Relaxed surfaces of TiNiP (Pnma)

Miller indices refer to the conventional cell with roughly a = 6.1 Å, b = 3.6 Å, c = 6.9 Å. A slab's termination, or an adsorbate's site, needn't be the most stable one. Unless it was free, the lattice is the bulk crystal's, which may come from another functional.

A (210) slab (20 Ni, 20 P and 20 Ti atoms), relaxed in r2SCAN:
60
Lattice="6.8795 0 0 0 9.3281 0 0 0 25.2414" pbc="T T F"
P 6.026 2.308 7.343
P 4.293 6.972 7.343
Ti 4.767 4.492 7.672
Ti 5.553 9.156 7.672
Ni 3.889 1.846 8.039
Ni 6.431 6.51 8.039
Ni 0.426 4.016 8.171
Ni 3.013 8.68 8.171
Ti 1.236 1.42 8.503
P 2.595 3.598 8.454
Ti 2.204 6.084 8.503
P 0.844 8.262 8.454
P 4.258 0.372 9.685
P 6.061 5.036 9.685
Ti 5.667 2.527 9.898
Ti 4.653 7.191 9.898
Ni 3.832 4.529 10.205
Ni 6.487 9.193 10.205
Ni 3.005 2.086 10.437
Ni 0.435 6.75 10.437
Ti 1.231 4.073 10.767
Ti 2.208 8.737 10.767
P 0.85 1.58 10.976
P 2.59 6.244 10.976
P 4.284 3.092 11.965
P 6.035 7.756 11.965
Ti 4.647 0.569 12.167
Ti 5.672 5.233 12.167
Ni 6.447 2.59 12.535
Ni 3.872 7.254 12.535
Ni 0.432 0.119 12.706
Ni 3.007 4.783 12.706
Ti 2.232 2.14 13.074
Ti 1.207 6.804 13.074
P 0.844 4.281 13.277
P 2.595 8.945 13.277
P 6.03 1.128 14.265
P 4.289 5.792 14.265
Ti 4.671 3.3 14.474
Ti 5.648 7.964 14.474
Ni 3.874 0.623 14.804
Ni 6.445 5.287 14.804
Ni 0.392 2.844 15.036
Ni 3.048 7.508 15.036
Ti 1.213 0.182 15.343
Ti 2.227 4.846 15.343
P 2.622 2.337 15.556
P 0.818 7.001 15.556
Ti 5.643 1.288 16.739
Ti 4.676 5.953 16.739
P 6.035 3.775 16.787
P 4.284 8.439 16.787
Ni 3.866 3.357 17.07
Ni 6.453 8.021 17.07
Ni 2.991 0.863 17.203
Ni 0.449 5.527 17.203
Ti 1.327 2.881 17.57
Ti 2.113 7.545 17.57
P 0.853 0.401 17.899
P 2.587 5.065 17.899

A (112) slab (20 Ni, 20 P and 20 Ti atoms), relaxed in r2SCAN:
60
Lattice="7.0078 0 0 -3.4021 9.2121 0 0 0 25.0825" pbc="T T F"
P 1.976 4.606 7.404
P -0.811 6.953 7.362
Ni 0.597 8.657 7.586
Ti 3.886 6.153 7.773
Ti 5.817 1.541 7.933
Ni 1.437 2.496 8.004
Ni 3.983 3.555 8.091
Ti -0.478 4.486 8.156
P 3.368 1.435 8.276
P 2.688 8.3 8.324
Ti -1.943 8.979 8.328
Ni 1.278 6.479 8.557
Ni -1.071 6.714 9.628
P 0.145 2.606 9.733
P 4.557 4.925 9.771
Ti 2.12 4.272 9.959
Ti 0.689 8.761 10.05
Ni 6.683 0.441 10.21
Ni 2.145 1.535 10.295
Ti 4.698 2.43 10.398
Ti 3.294 6.981 10.528
P 0.869 6.293 10.766
P -1.744 8.601 10.795
Ni -0.492 4.484 10.867
Ni 4.102 4.711 11.942
P 5.354 0.587 12.013
P 2.744 2.925 12.018
Ti 0.32 2.215 12.247
Ti -1.118 6.728 12.366
Ni 1.486 7.656 12.486
Ni -3.085 8.731 12.597
Ti 2.921 0.447 12.717
Ti 1.483 4.96 12.835
Ni 4.708 2.464 13.141
P -0.941 4.249 13.064
P 3.457 6.588 13.069
Ni 2.295 2.69 14.215
P 0.934 0.882 14.316
P 0.145 7.786 14.288
Ti 5.516 0.194 14.555
Ti 4.113 4.744 14.684
Ni -0.343 5.639 14.787
Ni 2.128 6.734 14.873
Ti -2.289 7.626 15.033
Ti -0.317 2.903 15.124
P 4.254 2.25 15.312
P 1.658 4.569 15.349
Ni 2.874 0.461 15.454
Ni 0.525 0.696 16.526
P -1.565 5.74 16.806
Ti 0.344 7.408 16.754
P 2.72 8.087 16.759
Ti 2.281 2.689 16.927
Ni 4.828 3.62 16.992
Ni 0.366 4.678 17.079
Ti 2.994 5.634 17.15
Ti 4.925 1.022 17.31
Ni -2.196 7.73 17.497
P 2.614 0.221 17.72
P -0.174 2.569 17.679

A (013) slab (24 Ni, 24 P and 24 Ti atoms), relaxed in r2SCAN:
72
Lattice="6.0395 0 0 0 12.69 0 0 0 25.1954" pbc="T T F"
Ti 0.147 1.021 7.524
P 1.401 3.209 7.464
Ti 2.873 7.366 7.524
P 1.619 9.554 7.464
Ni 0.84 5.37 7.818
Ni 2.18 11.715 7.818
P 4.648 5.707 7.882
P 4.411 12.052 7.882
Ni 5.253 3.486 7.991
Ni 3.807 9.831 7.991
Ti 3.156 1.557 8.224
Ti 5.903 7.902 8.224
Ti 2.883 4.367 9.157
Ti 0.137 10.712 9.157
P 1.412 0.273 9.49
P 1.608 6.618 9.49
Ni 0.896 2.469 9.617
Ni 2.123 8.814 9.617
Ni 5.141 0.486 9.833
Ni 3.918 6.831 9.833
P 4.634 2.677 9.91
P 4.425 9.022 9.91
Ti 5.875 4.923 10.156
Ti 3.184 11.268 10.156
Ti 2.872 1.392 11.209
Ti 0.148 7.737 11.209
P 1.632 3.64 11.404
P 1.388 9.985 11.404
Ni 2.143 5.814 11.495
Ni 0.877 12.159 11.495
Ni 3.89 3.854 11.736
Ni 5.169 10.199 11.736
P 4.414 6.05 11.882
P 4.645 12.395 11.882
Ti 5.883 1.956 12.055
Ti 3.176 8.301 12.055
Ti 0.156 4.761 13.14
Ti 2.864 11.106 13.14
P 1.625 0.666 13.313
P 1.395 7.011 13.313
Ni 2.15 2.863 13.46
Ni 0.87 9.208 13.46
Ni 3.897 0.902 13.701
Ni 5.163 7.247 13.701
P 4.408 3.077 13.791
P 4.651 9.422 13.791
Ti 3.168 5.325 13.987
Ti 5.892 11.67 13.987
Ti 0.164 1.793 15.04
Ti 2.855 8.138 15.04
P 1.405 4.039 15.285
P 1.614 10.384 15.285
Ni 0.898 6.231 15.362
Ni 2.121 12.576 15.362
Ni 5.143 4.247 15.578
Ni 3.916 10.592 15.578
P 4.432 0.098 15.706
P 4.628 6.443 15.706
Ti 3.157 2.35 16.039
Ti 5.902 8.695 16.039
Ti 2.883 5.159 16.971
Ti 0.137 11.504 16.971
Ni 0.787 3.23 17.205
Ni 2.233 9.575 17.205
P 1.391 1.009 17.314
P 1.628 7.354 17.314
Ni 5.199 1.346 17.378
Ni 3.86 7.691 17.378
P 4.639 3.508 17.731
Ti 5.893 5.696 17.671
P 4.421 9.853 17.731
Ti 3.167 12.041 17.671

A (110) slab (16 Ni, 16 P and 16 Ti atoms), relaxed in r2SCAN:
48
Lattice="6.8795 0 0 0 7.0078 0 0 0 27.0766" pbc="T T F"
P 4.285 1.011 7.383
Ni 6.366 0.365 7.985
Ti 2.319 6.843 8.218
Ti 5.531 2.914 8.364
Ni 2.999 2.363 8.704
P 0.86 1.809 8.812
P 6.054 5.311 8.773
Ni 3.835 4.694 9.262
Ti 1.25 4.106 9.673
Ti 4.638 0.322 9.818
Ni 0.447 6.677 10.148
P 4.273 2.762 10.456
P 2.611 6.047 10.539
Ni 6.497 2.084 10.767
Ti 2.207 1.472 11.148
Ti 5.665 4.72 11.296
Ni 2.995 4.084 11.735
P 6.048 0.145 11.938
P 0.831 3.453 12.069
Ni 3.878 6.515 12.327
Ti 1.204 5.883 12.684
Ti 4.656 2.117 12.85
Ni 0.437 1.492 13.214
P 4.29 4.558 13.49
P 2.59 0.85 13.587
Ni 6.442 3.917 13.862
Ti 2.224 3.292 14.227
Ti 5.675 6.533 14.392
Ni 3.001 5.902 14.749
P 6.048 1.956 15.007
P 0.831 5.264 15.139
Ni 3.884 1.325 15.342
Ti 1.215 0.689 15.781
Ti 4.672 3.936 15.929
Ni 0.382 3.324 16.31
P 4.269 6.37 16.538
P 2.607 2.646 16.621
Ni 6.433 5.74 16.929
Ti 2.242 5.087 17.259
Ti 5.629 1.303 17.404
Ni 3.044 0.714 17.815
P 0.826 0.098 18.303
P 6.019 3.599 18.264
Ni 3.881 3.046 18.372
Ti 1.348 2.495 18.713
Ti 4.561 5.573 18.858
Ni 0.514 5.043 19.092
P 2.594 4.398 19.694
